Relaxed surfaces of SrY2Te4 (I-42d)

Miller indices refer to the conventional cell with roughly a = 9.4 Å, c = 9.4 Å. A slab's termination, or an adsorbate's site, needn't be the most stable one. Unless it was free, the lattice is the bulk crystal's, which may come from another functional.

A (100) slab (6 Sr, 24 Te and 12 Y atoms), relaxed in r2SCAN+rVV10 with the first 16 atoms held:
42
Lattice="9.5206 0 0 0 9.4895 0 0 0 29.6809" pbc="T T F"
Te 4.073 5.349 12.46
Te 0.687 6.513 12.46
Y 7.14 5.931 13.004
Te 7.859 2.976 13.435
Te 6.422 8.886 13.435
Sr 0 0 14.122
Sr 4.76 2.372 14.122
Te 1.662 2.976 14.809
Te 3.099 8.886 14.809
Y 2.38 5.931 15.24
Te 5.447 5.349 15.783
Te 8.834 6.513 15.783
Y 8.402 3.559 16.502
Y 5.878 8.303 16.502
Te 8.834 0.604 17.221
Te 5.447 1.769 17.221
Te 5.538 1.977 7.74
Y 2.784 1.346 8.598
Te 1.626 4.074 8.595
Te 2.903 7.859 8.595
Sr 4.728 5.018 9.072
Sr 9.437 6.935 9.337
Te 6.388 7.782 10.094
Te 7.697 4.313 10.229
Y 6.803 1.369 10.413
Te 0.284 0.628 10.711
Te 3.86 1.759 11.278
Y 0.922 3.509 11.527
Y 3.699 8.19 11.579
Y 2.381 1.186 17.228
Te 1.809 4.086 18.06
Te 2.953 7.778 18.064
Sr 4.821 4.873 19.142
Sr 9.461 6.991 19.143
Y 7.139 1.186 19.725
Te 8.002 4.049 19.84
Te 6.281 7.813 19.848
Y 1.43 3.263 20.831
Y 3.333 8.6 20.835
Te 0.475 0.396 21.013
Te 4.286 1.979 21.015
Te 2.379 5.931 21.712

A (100) slab (6 Sr, 24 Te and 12 Y atoms), relaxed in r2SCAN+rVV10 with the first 16 atoms held:
42
Lattice="9.5206 0 0 0 9.4895 0 0 0 29.6809" pbc="T T F"
Y 8.402 3.559 12.46
Y 5.878 8.303 12.46
Te 8.834 0.604 13.179
Te 5.447 1.769 13.179
Y 2.38 1.186 13.722
Te 1.662 4.141 14.154
Te 3.099 7.721 14.154
Sr 4.76 4.745 14.84
Sr 0 7.117 14.84
Te 7.859 4.141 15.527
Te 6.422 7.721 15.527
Y 7.14 1.186 15.959
Te 0.687 0.604 16.502
Te 4.073 1.769 16.502
Y 1.118 3.559 17.221
Y 3.642 8.303 17.221
Te 5.405 4.952 7.245
Te 1.135 6.49 8.557
Y 4.104 6.97 8.824
Y 7.679 5.792 9.039
Te 6.531 8.713 9.257
Te 7.892 2.907 9.565
Sr 4.766 2.392 9.817
Sr 0.078 0.128 9.99
Te 1.741 2.946 10.938
Te 3.104 8.982 10.917
Te 5.07 5.43 11.369
Y 2.053 5.945 11.624
Te 8.593 6.567 11.877
Te 0.928 6.567 17.804
Y 7.468 5.945 18.057
Te 4.45 5.43 18.311
Te 7.779 2.946 18.743
Te 6.417 8.982 18.764
Sr 9.442 0.128 19.691
Sr 4.755 2.392 19.864
Te 1.628 2.907 20.116
Te 2.99 8.713 20.424
Y 1.842 5.792 20.642
Y 5.417 6.97 20.857
Te 8.386 6.49 21.124
Te 4.116 4.952 22.436

A (100) slab (6 Sr, 24 Te and 12 Y atoms), relaxed in r2SCAN+rVV10 with the first 14 atoms held:
42
Lattice="9.5206 0 0 0 9.4895 0 0 0 29.1375" pbc="T T F"
Y 7.14 5.931 12.46
Te 7.859 2.976 12.892
Te 6.422 8.886 12.892
Sr 0 0 13.578
Sr 4.76 2.372 13.578
Te 1.662 2.976 14.265
Te 3.099 8.886 14.265
Y 2.38 5.931 14.697
Te 5.447 5.349 15.24
Te 8.834 6.513 15.24
Y 8.402 3.559 15.959
Y 5.878 8.303 15.959
Te 8.834 0.604 16.677
Te 5.447 1.769 16.677
Te 1.797 3.999 7.952
Te 2.964 7.863 7.952
Y 2.38 1.186 8.279
Sr 4.782 5.156 8.715
Sr 9.499 6.705 8.715
Te 7.743 3.983 9.393
Te 6.538 7.879 9.393
Te 0.556 0.556 10.404
Te 4.204 1.816 10.404
Y 7.14 1.186 10.47
Y 1.016 3.589 11.203
Y 3.744 8.273 11.203
Te 4.112 5.347 11.824
Te 0.649 6.514 11.824
Te 1.805 4.178 17.533
Te 2.956 7.684 17.533
Y 2.38 1.186 17.733
Sr 4.942 4.784 18.464
Sr 9.338 7.078 18.464
Te 7.98 4.046 18.99
Te 6.301 7.816 18.99
Y 7.14 1.186 19.191
Te 0.586 0.859 20.271
Te 4.174 1.513 20.271
Y 1.667 3.886 20.61
Y 3.093 7.976 20.61
Te 4.178 5.33 21.468
Te 0.582 6.532 21.468

A (110) slab (8 Sr, 32 Te and 16 Y atoms), relaxed in r2SCAN+rVV10 with the first 22 atoms held:
56
Lattice="8.2361 0 0 -2.6975 15.5131 0 0 0 28.8641" pbc="T T F"
Y 6.823 0.456 11.958
Y 1.357 8.212 11.958
Te -0.893 5.914 12.727
Te 1.876 13.671 12.727
Te 3.225 5.914 12.771
Te -2.242 13.671 12.771
Y 2.705 0.456 13.54
Y 5.475 8.212 13.54
Te 0.339 2.402 13.743
Te 3.108 10.159 13.743
Sr 5.503 3.878 14.432
Sr 0.036 11.635 14.432
Te 5.86 0.489 15.121
Te 0.393 8.245 15.121
Y 1.431 5.362 15.324
Y 4.2 13.118 15.324
Te 2.967 2.83 16.137
Te 4.351 6.708 16.093
Te 5.736 10.586 16.137
Te -1.115 14.465 16.093
Y 0.046 1.484 16.906
Y 2.815 9.24 16.906
Sr 5.334 15.214 7.971
Te -2.059 12.129 8.232
Te 3.405 4.359 8.281
Y 4.267 1.713 9.119
Y -1.21 9.318 9.093
Te -0.03 6.648 9.207
Te 2.601 14.382 9.169
Te 7.091 2.597 9.311
Te 1.535 10.414 9.418
Te 1.76 0.384 10.337
Y 5.518 5.365 10.251
Te 4.444 8.22 10.319
Y -0.014 12.878 10.408
Sr 1.339 4.002 10.852
Sr 4.089 11.623 10.876
Te 4.424 2.418 11.945
Te -1.085 10.192 11.928
Te 7.238 4.403 16.926
Te 1.771 12.198 16.941
Sr 4.109 0.06 18.004
Sr 6.836 7.817 17.979
Y 4.27 4.467 18.517
Te 1.82 6.35 18.507
Y -1.312 11.969 18.587
Te 4.528 13.98 18.581
Te 6.232 2.013 19.527
Te 0.616 9.746 19.474
Te 4.71 9.985 19.636
Te 2.102 2.406 19.718
Y -0.152 4.423 19.741
Y 2.517 11.918 19.782
Te 5.788 6.035 20.572
Te 0.248 13.757 20.637
Sr 0.352 0.135 20.889

A (211) slab (6 Sr, 24 Te and 12 Y atoms), relaxed in r2SCAN+rVV10 with the first 16 atoms held:
42
Lattice="8.2361 0 0 -0.0359 13.4421 0 0 0 26.983" pbc="T T F"
Te 1.742 4.979 11.514
Te 5.7 6.797 11.585
Te 3.189 12.526 12.158
Te 7.307 12.549 12.197
Sr 1.385 1.7 12.615
Y 5.439 10.153 12.644
Te 3.072 8.366 13.443
Te 7.085 3.462 13.566
Y 4.164 5.012 13.557
Sr 0 6.743 13.586
Y 1.321 10.945 14.013
Y 5.549 0.863 14.13
Te 3.126 2.618 15.177
Te 7.19 9.361 15.164
Te 4.475 11.708 15.398
Te 0.233 0.083 15.469
Te 3.11 0.474 7.695
Te 4.727 5.348 8.247
Te 0.735 5.747 8.179
Sr 6.685 7.927 8.643
Y 2.603 3.317 8.906
Te 0.055 1.624 9.483
Te 4.351 10.086 9.496
Y 1.568 12.231 9.724
Sr 5.433 13.34 9.685
Y 2.857 7.372 10.066
Y 6.975 4.275 10.311
Te 0.512 9.461 10.642
Te 4.488 2.6 11.273
Te 5.751 5.978 15.906
Te 1.697 6.011 16.584
Sr 3.806 8.618 16.651
Y 8.051 3.598 17.147
Y 6.895 11.65 17.29
Sr 2.758 0.055 17.56
Te 5.841 1.406 17.561
Y 4.119 4.027 17.774
Y 7.56 7.651 17.824
Te 1.345 10.356 17.774
Te 5.692 9.614 19.095
Te 1.829 2.694 19.155
Te 6.593 5.14 19.339

A (321) slab (10 Sr, 40 Te and 20 Y atoms), relaxed in r2SCAN+rVV10 with the first 33 atoms held:
70
Lattice="8.2361 0 0 -2.8052 20.5267 0 0 0 29.5752" pbc="T T F"
Y 2.669 15.269 11.919
Te 4.538 17.707 11.934
Sr 5.467 11.743 12.199
Te 1.742 3.076 12.374
Te 0.303 13.364 12.366
Te 5.7 4.847 12.788
Sr -1.421 20.175 12.835
Te 0.357 7.392 12.98
Y -1.449 15.788 13.413
Te 7.085 1.198 14.102
Te 4.421 14.016 14.244
Y 2.744 19.066 14.164
Y 4.164 2.722 14.386
Te 3.189 10.365 14.435
Y 5.439 7.942 14.463
Te -0.929 10.38 14.478
Sr 0 4.416 14.743
Te 3.072 6.036 14.91
Te 1.706 16.275 14.918
Te 5.664 18.046 15.332
Sr 1.349 12.847 15.379
Te 3.126 0.064 15.524
Y 1.321 8.461 15.957
Te -1.187 14.397 16.646
Y 5.513 11.738 16.708
Te 7.19 6.688 16.787
Y 4.128 15.921 16.93
Y -0.028 0.614 17.007
Te 5.958 3.037 16.979
Te 1.84 3.052 17.021
Sr -0.036 17.615 17.287
Te 4.475 8.948 17.462
Te 3.036 19.235 17.454
Te 0.328 19.966 7.862
Te 1.533 15.942 8.902
Te 4.732 4.207 9.259
Te 0.724 4.676 9.323
Y 0.254 13.251 9.445
Y 2.636 2.026 9.521
Y -0.981 17.714 9.515
Sr 2.754 19.043 9.608
Te -0.719 10.357 9.745
Te 0.089 0.266 9.801
Sr 6.769 6.956 10.191
Te 3 12.354 10.249
Te 6 14.941 10.206
Y 6.987 2.77 10.927
Te 4.126 8.442 11.445
Y 2.866 5.687 11.488
Te 4.521 0.855 11.711
Y 1.4 10.223 11.901
Te 0.542 17.761 12.055
Te 0.279 10.7 17.9
Te 3.106 13.133 17.892
Sr 3.949 5.642 17.992
Y 4.123 1.056 18.321
Y -0.512 4.46 19.034
Y 6.924 8.458 19.277
Te -0.987 20.008 19.333
Te 1.412 7.042 19.529
Y 0.025 13.653 19.468
Te 2.006 16.222 19.565
Te 6.052 15.968 19.869
Sr 2.775 10.161 19.96
Te 6.723 1.576 20.099
Te 5.839 11.645 20.208
Sr 4.414 18.804 20.311
Y 3.868 14.024 20.564
Te 5.792 6.055 20.661
Te 1.598 12.584 21.819
